Relaxed structures from a DFT study of one Re atom on free-standing graphene with a divacancy whose 4 rim atoms are replaced by N

They can include metastable forms and reference structures, such as a clean host or a free molecule. Learned potentials proposed many of the starting structures, and made any amorphous part.

A slab (C66N4Re, net moment 1 μB), relaxed in r2SCAN+rVV10:
71
Lattice="14.7285 0 0 -7.3642 12.7552 0 0 0 14" pbc="T T F"
C 4.318 4.617 6.646
C 1.837 6.049 6.645
C 4.298 6.021 6.606
C 3.064 6.734 6.606
C 5.524 6.706 6.637
C 3.043 8.139 6.637
C 3.09 3.939 6.7
C 5.544 3.901 6.693
C 1.865 4.647 6.7
C 6.771 4.593 6.705
C 6.757 6.003 6.686
C 0.604 6.753 6.693
C 5.497 8.109 6.683
C 0.59 8.162 6.704
C 4.272 8.816 6.683
C 1.818 8.855 6.686
C 6.748 0.357 6.829
C 4.318 1.801 6.826
C 6.774 1.77 6.8
C 3.104 2.538 6.817
C 5.546 2.487 6.764
C 8.012 2.468 6.809
C 8.004 3.882 6.774
C 0.644 3.959 6.816
C -0.601 4.641 6.825
C 9.232 4.582 6.808
C -3.067 6.023 6.829
C -0.622 6.048 6.763
C 9.217 6.003 6.795
C 7.983 6.708 6.754
C 10.428 6.732 6.826
C -1.856 6.753 6.799
C 7.963 8.115 6.81
C -1.871 8.174 6.808
C 6.718 8.797 6.796
C -0.642 8.874 6.774
C 4.257 10.218 6.796
C -0.65 10.287 6.808
C 1.815 10.269 6.754
C 0.588 10.985 6.795
C 3.044 10.955 6.811
C 0.614 12.399 6.826
C 9.22 0.34 6.858
C 4.283 0.384 6.898
C 9.248 1.756 6.867
C 10.496 2.443 6.914
C -1.811 3.902 6.897
C 10.467 3.868 6.869
C 11.679 4.6 6.862
C -4.318 8.156 6.857
C -3.106 8.888 6.867
C 9.173 8.854 6.886
C 6.697 10.176 6.943
C -3.135 10.313 6.914
C 5.462 10.889 6.943
C -1.886 11 6.869
C -1.858 12.416 6.863
C 3.079 12.372 6.886
C 11.692 0.281 7.006
C 11.748 1.72 7.005
C 1.9 1.868 6.967
C 12.967 2.488 7.016
C 0.665 2.58 6.966
C -5.605 10.268 7.005
C -4.386 11.035 7.005
C -4.331 12.475 7.017
N 1.896 0.493 7.141
N -0.524 1.889 7.139
N 7.885 10.866 7.12
N 5.466 12.263 7.122
Re 7.362 12.754 7.394
